Relaxed surfaces of MnTiCo2 (Fm-3m)

Miller indices refer to the conventional cell with roughly a = 5.8 Å. A slab's termination, or an adsorbate's site, needn't be the most stable one. Unless it was free, the lattice is the bulk crystal's, which may come from another functional.

A (100) slab (8 Co, 4 Mn and 4 Ti atoms, net moment 21.8 μB), relaxed in r2SCAN with the first 8 atoms held:
16
Lattice="4.1353 0 0 0 4.1353 0 0 0 24.9343" pbc="T T F"
Co 2.068 0 10.274
Co 0 2.068 10.274
Ti 0 0 11.736
Mn 2.068 2.068 11.736
Co 2.068 0 13.198
Co 0 2.068 13.198
Mn 0 0 14.66
Ti 2.068 2.068 14.66
Co 2.068 0 7.453
Co 0 2.068 7.453
Mn 0 0 8.755
Ti 2.068 2.068 8.769
Co 2.068 0 16.185
Co 0 2.068 16.185
Ti 0 0 17.506
Mn 2.068 2.068 17.64
